Relaxed structures from a DFT study of one Mo atom on free-standing monolayer 1T-ZrS2 with one S vacancy in the upper face

They can include metastable forms and reference structures, such as a clean host or a free molecule. Learned potentials proposed many of the starting structures, and made any amorphous part.

A slab (MoS31Zr16, net moment 2 μB), relaxed in r2SCAN+rVV10:
48
Lattice="14.7135 0 0 -7.3568 12.7423 0 0 0 17" pbc="T T F"
S -5.411 11.619 6.678
S -0.079 2.149 7.007
S 3.764 2.203 7.004
S 7.331 8.381 7.004
S 5.456 11.736 7.007
S 10.888 2.208 7.078
S -3.677 8.486 7.106
S -1.831 11.683 7.106
S 7.347 2.151 7.17
S -1.91 5.321 7.172
S 1.821 5.333 7.16
S 5.485 5.328 7.174
S 9.167 5.303 7.17
S -0.008 8.5 7.177
S 3.649 8.498 7.16
S 1.793 11.736 7.172
Zr 1.833 0.946 8.169
Zr 7.454 10.682 8.169
Zr 12.678 1.175 8.307
Zr 5.439 1.067 8.507
Zr -0.011 4.241 8.537
Zr 9.152 7.498 8.507
Zr 3.678 10.631 8.537
Zr -3.792 10.684 8.537
Zr 3.642 4.229 8.595
Zr 7.307 4.276 8.627
Zr -1.886 7.477 8.573
Zr 5.515 7.474 8.595
Zr -0.061 10.637 8.573
Zr 9.093 1.061 8.67
Zr 10.985 4.337 8.67
Zr 1.812 7.448 8.653
S 3.566 0.102 9.94
S 1.76 2.982 9.877
S 9.052 9.603 9.94
S 5.654 9.727 9.877
S 7.288 0.01 10.05
S 11.113 0.054 9.952
S 12.866 3.091 9.952
S 5.465 3.173 10.032
S -0.037 6.341 10.016
S 3.675 6.373 10.033
S 7.341 6.423 10.032
S 10.991 6.426 10.05
S -1.939 9.614 10.008
S 1.846 9.604 10.016
S 9.155 3.209 10.075
Mo -5.889 11.895 10.323

A slab (MoS31Zr16, net moment 2 μB), relaxed in r2SCAN+rVV10:
48
Lattice="14.7135 0 0 -7.3568 12.7423 0 0 0 17" pbc="T T F"
Mo 0.001 0.003 6.712
S 0.006 2.278 7.149
S -5.368 11.593 7.141
S 3.741 2.166 7.232
S 10.923 2.187 7.178
S 7.351 8.409 7.223
S 5.395 11.602 7.152
S 7.341 2.14 7.373
S -1.857 5.346 7.351
S 1.857 5.332 7.363
S 5.521 5.305 7.383
S 9.174 5.311 7.371
S -3.67 8.458 7.362
S 0.005 8.494 7.385
S 3.665 8.47 7.361
S -1.805 11.692 7.364
S 1.801 11.675 7.351
Zr 12.733 1.144 8.433
Zr 1.958 1.13 8.53
Zr 7.358 10.476 8.513
Zr 9.167 1.049 8.794
Zr 5.547 1.054 8.82
Zr 0.006 4.241 8.788
Zr 3.679 4.28 8.823
Zr 11.03 4.279 8.793
Zr -1.844 7.429 8.812
Zr 1.833 7.437 8.826
Zr 5.488 7.417 8.82
Zr 9.217 7.411 8.816
Zr -3.679 10.621 8.776
Zr 0.002 10.622 8.816
Zr 3.688 10.62 8.79
Zr 7.355 4.249 8.855
S 11.144 0.057 10.121
S 12.881 3.061 10.118
S 9.11 9.629 10.15
S 3.575 0.035 10.158
S 1.822 3.082 10.167
S 9.216 3.174 10.239
S -1.867 9.572 10.24
S 5.603 9.623 10.161
S 7.362 0.011 10.278
S 5.5 3.177 10.258
S -0.003 6.333 10.252
S 3.681 6.37 10.288
S 7.356 6.391 10.255
S 11.027 6.362 10.276
S 1.873 9.58 10.255

A slab (MoS31Zr16), relaxed in r2SCAN+rVV10:
48
Lattice="14.7135 0 0 -7.3568 12.7423 0 0 0 17" pbc="T T F"
Mo 14.711 0.001 6.706
S 3.783 2.187 7.235
S 10.926 2.187 7.236
S -0.002 2.282 7.173
S 7.355 8.373 7.236
S -5.384 11.603 7.175
S 5.379 11.603 7.175
S 7.355 2.141 7.409
S -1.876 5.348 7.383
S 1.871 5.348 7.382
S 5.53 5.303 7.408
S 9.18 5.302 7.409
S -3.665 8.448 7.383
S 3.661 8.448 7.383
S -0.002 8.496 7.419
S -1.792 11.692 7.383
S 1.787 11.693 7.383
Zr 1.967 1.139 8.488
Zr 12.742 1.138 8.488
Zr 7.354 10.47 8.489
Zr 5.539 1.038 8.836
Zr 9.171 1.038 8.836
Zr -0.002 4.197 8.754
Zr 3.666 4.281 8.835
Zr 11.044 4.281 8.837
Zr 5.482 7.426 8.836
Zr 9.227 7.427 8.836
Zr -3.726 10.646 8.756
Zr 3.721 10.645 8.756
Zr 7.355 4.248 8.9
Zr -1.829 7.441 8.865
Zr 1.825 7.441 8.864
Zr -0.002 10.606 8.865
S 3.571 0.056 10.162
S 11.139 0.056 10.162
S 1.832 3.069 10.161
S 12.878 3.068 10.162
S 5.615 9.622 10.162
S 9.094 9.622 10.163
S 7.354 0.016 10.294
S 5.492 3.173 10.274
S 9.217 3.173 10.275
S -0.002 6.32 10.26
S 3.689 6.365 10.294
S 7.354 6.399 10.274
S 11.02 6.365 10.294
S -1.886 9.584 10.261
S 1.882 9.583 10.261

A slab (MoS31Zr16), relaxed in r2SCAN+rVV10:
48
Lattice="14.7135 0 0 -7.3568 12.7423 0 0 0 17" pbc="T T F"
S 3.914 2.253 6.935
S 10.796 2.253 6.936
S 7.355 8.381 7.004
S -5.503 11.651 6.986
S 5.498 11.651 6.987
S 7.355 2.161 7.098
S -1.837 5.333 7.112
S 1.833 5.333 7.112
S 5.544 5.349 7.127
S 9.165 5.349 7.127
S -3.682 8.457 7.09
S -0.002 8.482 7.091
S 3.678 8.457 7.09
S -1.816 11.705 7.077
S 1.812 11.705 7.077
S -0.002 2.033 7.381
Zr 2.191 1.063 8.199
Zr 12.518 1.063 8.2
Zr 7.355 10.409 8.25
Zr 3.672 4.258 8.535
Zr 11.037 4.258 8.536
Zr -1.834 7.436 8.544
Zr 1.83 7.436 8.544
Zr -3.641 10.586 8.48
Zr -0.002 10.616 8.484
Zr 3.637 10.586 8.48
Zr 5.601 1.09 8.578
Zr 9.109 1.09 8.578
Zr -0.002 4.338 8.611
Zr 7.355 4.272 8.601
Zr 5.467 7.378 8.611
Zr 9.243 7.378 8.611
Mo -0.002 1.737 9.837
S 3.657 0.003 9.91
S 11.052 0.003 9.911
S 1.948 3.107 9.932
S 12.761 3.107 9.932
S 5.589 9.658 9.882
S 9.12 9.659 9.882
S 5.524 3.197 10.009
S 9.185 3.197 10.009
S -3.664 6.395 10.04
S 3.659 6.395 10.04
S 7.355 6.402 10.044
S -1.849 9.59 9.96
S 1.845 9.59 9.96
S -0.002 12.726 10.027
S -0.002 6.407 10.065

A slab (MoS31Zr16), relaxed in r2SCAN+rVV10:
48
Lattice="14.7135 0 0 -7.3568 12.7423 0 0 0 17" pbc="T T F"
S -0.003 1.916 6.66
S 4.159 2.446 6.724
S 10.551 2.445 6.725
S -1.937 5.324 6.946
S 1.932 5.323 6.945
S -0.003 8.462 7.026
S 7.354 2.291 7.119
S -1.911 11.651 7.072
S 1.907 11.652 7.074
S 5.596 5.447 7.278
S 9.112 5.447 7.277
S -3.794 8.525 7.253
S 3.789 8.525 7.253
S 7.355 8.493 7.469
S -5.804 11.625 7.454
S 5.799 11.625 7.454
Zr 2.284 1.21 7.651
Zr 12.423 1.208 7.658
Zr -0.002 4.29 8.153
Zr -0.002 10.619 8.446
Zr 5.614 1.08 8.491
Zr 9.091 1.081 8.493
Zr 3.724 4.27 8.496
Zr 10.983 4.271 8.494
Zr -1.836 7.446 8.484
Zr 1.831 7.445 8.484
Zr -3.609 10.634 8.694
Zr 3.604 10.633 8.696
Mo -0.002 0.705 8.848
Zr 7.353 4.261 8.787
Zr 5.465 7.386 8.892
Zr 9.244 7.386 8.893
Zr 7.355 10.355 9.065
S 1.643 2.759 9.526
S 13.068 2.759 9.528
S 3.608 0.201 9.719
S 11.099 0.201 9.721
S -0.003 6.172 9.809
S 7.353 0.015 9.967
S 5.433 3.173 10.04
S 9.276 3.173 10.039
S -1.78 9.536 10.01
S 1.774 9.535 10.012
S -3.538 6.279 10.082
S 3.535 6.279 10.081
S 7.353 6.348 10.294
S -5.375 9.58 10.339
S 5.372 9.581 10.34

A slab (MoS31Zr16), relaxed in r2SCAN+rVV10:
48
Lattice="14.7135 0 0 -7.3568 12.7423 0 0 0 17" pbc="T T F"
S 0.894 2.463 6.534
S 10.225 2.325 6.873
S -1.852 5.339 7.009
S 2.11 5.429 7.177
S -3.737 8.546 7.246
S 0.074 8.577 7.241
S 5.62 11.555 7.175
S 9.072 5.361 7.321
S 7.349 8.389 7.304
S -5.64 11.863 7.327
S 3.982 2.243 7.401
S -1.82 11.8 7.398
S 7.208 2.192 7.526
S 5.622 5.39 7.473
S 3.743 8.607 7.504
Mo -0.307 0.796 7.608
S 2.021 11.778 7.564
Zr 11.588 0.655 7.981
Zr 0.115 4.116 8.204
Zr 11.064 4.111 8.38
Zr -1.787 7.385 8.52
Zr 7.4 10.404 8.583
Zr 2.154 1.27 8.711
Zr 1.776 7.365 8.699
Zr -3.655 10.678 8.702
Zr 9.333 7.375 8.809
Zr -0.054 10.663 8.754
S 13.081 2.401 8.946
Zr 3.762 4.342 8.858
Zr 7.412 4.286 9.002
Zr 5.529 7.407 8.951
Zr 5.575 1.189 9.129
Zr 8.893 1.175 9.111
Zr 3.543 10.441 9.199
S -0.049 6.199 9.942
S -3.54 6.225 10.011
S 1.739 3.3 10.074
S -1.887 9.501 10.081
S -5.519 9.596 10.135
S 10.998 0.022 10.292
S 9.425 3.325 10.259
S 3.642 6.439 10.3
S 1.685 9.436 10.346
S 5.692 9.679 10.298
S -3.774 12.7 10.311
S 7.439 6.463 10.356
S -0.1 12.559 10.438
S 5.484 3.327 10.466

A slab (MoS31Zr16), relaxed in r2SCAN+rVV10:
48
Lattice="14.7135 0 0 -7.3568 12.7423 0 0 0 17" pbc="T T F"
S 10.732 2.273 6.505
S 0.252 2.098 6.718
S -1.822 5.38 6.675
S 3.685 8.499 6.669
S -0.063 8.555 6.732
S 1.668 11.785 6.719
S 1.92 5.311 6.752
S 5.568 11.618 6.78
S 5.533 5.293 6.869
S 9.098 5.321 6.862
S 3.684 2.061 6.993
S 7.252 2.23 6.983
S -3.733 8.754 7.134
S 7.505 8.597 7.165
S -2.12 11.682 7.159
Zr 12.744 1.289 7.539
Zr 3.54 10.686 7.999
Zr -0.017 4.319 8.086
Zr 11.051 4.311 8.121
Zr 5.42 7.425 8.133
Zr 1.772 7.506 8.127
Zr 9.232 1.12 8.234
Zr -1.822 7.439 8.243
Zr -0.062 10.676 8.228
Zr 3.688 4.336 8.326
Zr 9.443 7.242 8.42
Zr 5.572 1.102 8.529
Zr 1.923 1.259 8.473
Zr 7.386 4.283 8.482
S -6.36 11.647 8.712
Zr -3.656 10.556 8.972
Mo 5.963 11.767 9.128
S 11.223 0.135 9.43
S 12.923 3.037 9.381
Zr 7.637 9.389 9.471
S 0.069 6.344 9.608
S 1.825 9.588 9.581
S 9.285 3.216 9.726
S 3.636 6.461 9.673
S 1.766 3.282 9.793
S -3.414 6.159 9.8
S 7.311 6.581 9.809
S 5.186 9.568 9.826
S 0.102 12.727 9.769
S 5.487 3.312 9.867
S -1.638 9.481 9.904
S 3.717 0.177 10.029
S -4.889 8.966 10.495

A slab (MoS31Zr16, net moment 2 μB), relaxed in r2SCAN+rVV10:
48
Lattice="14.7135 0 0 -7.3568 12.7423 0 0 0 17" pbc="T T F"
S -5.478 11.197 6.634
S 3.949 2.412 6.93
S 5.46 11.608 6.972
S 0.011 2.236 7.196
S 1.873 5.356 7.248
S 7.387 8.277 7.188
S 3.693 8.427 7.233
S -1.909 11.763 7.222
S 1.772 11.762 7.209
Zr 2.063 0.819 7.295
S 7.388 2.191 7.328
S 10.931 2.222 7.264
S -3.701 8.385 7.294
S -0.052 8.503 7.283
S -1.866 5.332 7.39
S 5.615 5.317 7.37
S 9.269 5.244 7.455
Zr 7.349 10.465 8.234
Zr 12.803 0.961 8.345
Zr -3.733 10.544 8.532
Zr 5.504 1.175 8.607
Zr 3.636 10.598 8.552
Zr -0.033 10.657 8.639
Zr 3.629 4.26 8.737
Zr 1.844 7.496 8.695
Zr 9.179 1.047 8.817
Zr 0.11 4.338 8.755
Zr -1.805 7.404 8.812
Zr 5.507 7.391 8.787
Zr 9.237 7.361 8.837
Zr 11.12 4.16 8.89
Zr 7.372 4.263 8.886
S 2.957 0.28 9.533
Mo 0.682 1.588 9.493
S 5.624 9.716 9.946
S 9.076 9.735 9.974
S 3.807 12.703 10.013
S 7.243 0.035 10.123
S -1.522 2.838 10.091
S 1.842 9.645 10.088
S -1.949 9.694 10.09
S 5.474 3.116 10.196
S 3.663 6.443 10.179
S 0.038 6.47 10.229
S 9.259 3.137 10.315
S -3.639 6.379 10.286
S 7.36 6.41 10.285
S 1.905 3.493 10.366

A slab (MoS31Zr16), relaxed in r2SCAN+rVV10:
48
Lattice="14.7135 0 0 -7.3568 12.7423 0 0 0 17" pbc="T T F"
S 1.862 5.284 6.847
S 5.581 5.32 6.843
S 7.356 2.109 6.865
S 11.131 2.131 6.947
S -1.821 5.288 6.865
S 9.259 5.316 6.901
S 0.03 8.461 6.864
S 3.74 8.478 6.912
S 1.885 11.649 6.856
S 3.584 2.055 6.982
S 7.454 8.529 7.048
S -3.657 8.574 7.044
S -1.909 11.583 6.975
S 0.09 2.07 7.078
S 5.679 11.653 7.646
Zr 5.566 1.038 8.311
Zr 9.241 1.061 8.309
Zr 7.383 4.212 8.337
Zr 0.008 4.327 8.334
Zr 3.774 4.313 8.276
Zr -1.749 7.362 8.317
Zr 1.871 7.387 8.284
Zr 0.076 10.608 8.288
Zr 11.044 4.261 8.393
Zr 9.285 7.327 8.418
Zr 5.551 7.385 8.392
Zr 3.535 10.495 8.401
Zr 12.887 1.306 8.563
Zr 1.889 1.366 8.695
Zr -3.35 10.433 8.716
Zr 7.413 10.237 8.839
S 0.005 12.72 9.747
S 5.541 3.172 9.761
S 9.197 3.188 9.786
S -3.59 6.344 9.845
S 3.676 6.33 9.784
S 7.4 6.295 9.819
S 0.067 6.396 9.792
S 1.797 9.484 9.85
S -3.665 12.695 9.786
S 10.833 0.104 9.917
S -1.789 3.345 9.956
S 1.894 3.374 9.958
S -5.298 9.447 10.032
S -1.607 9.441 9.978
S -7.115 12.694 9.974
S 5.439 9.327 10.077
Mo 5.479 11.704 10.157

A slab (MoS31Zr16, net moment 2 μB), relaxed in r2SCAN+rVV10:
48
Lattice="14.7135 0 0 -7.3568 12.7423 0 0 0 17" pbc="T T F"
S 5.077 11.681 6.506
S 0.089 2.416 6.621
S 10.785 2.218 6.718
S -5.357 11.664 6.833
S 3.641 2.163 6.908
S 7.083 2.278 6.89
S -1.91 5.463 6.936
S 1.829 5.459 7.022
S 5.452 5.389 7.133
S 9.034 5.456 7.083
S -0.015 8.578 7.124
S -1.888 11.665 7.132
S -3.8 8.521 7.163
S 3.751 8.495 7.194
S 1.958 11.705 7.286
Zr 12.938 1.157 7.647
S 7.277 8.813 7.627
Mo 7.157 11.495 7.64
Zr 1.695 1.082 8.133
Zr 8.874 1.27 8.092
Zr -0.062 4.327 8.325
Zr 10.996 4.273 8.271
Zr 5.314 1.07 8.473
Zr 3.557 4.272 8.471
Zr -1.875 7.512 8.521
Zr 3.999 10.632 8.527
Zr 7.227 4.351 8.58
Zr 1.776 7.525 8.61
Zr -3.809 10.673 8.563
Zr -0.02 10.703 8.62
Zr 5.407 7.424 8.733
Zr 9.196 7.428 8.665
S 12.81 2.988 9.502
S 5.844 12.335 9.593
S 7.315 0.196 9.841
S 1.667 3.089 9.759
S 9.193 3.099 9.755
Zr 7.204 10.163 9.827
S 3.443 0.128 9.871
S 5.397 3.201 9.923
S 11.06 6.243 9.923
S -0.076 6.337 9.913
S 1.888 9.662 9.947
S 3.508 6.253 10.032
S -1.856 9.602 9.978
S 7.336 6.312 10.116
S -5.196 9.427 10.358
S 5.032 9.206 10.494
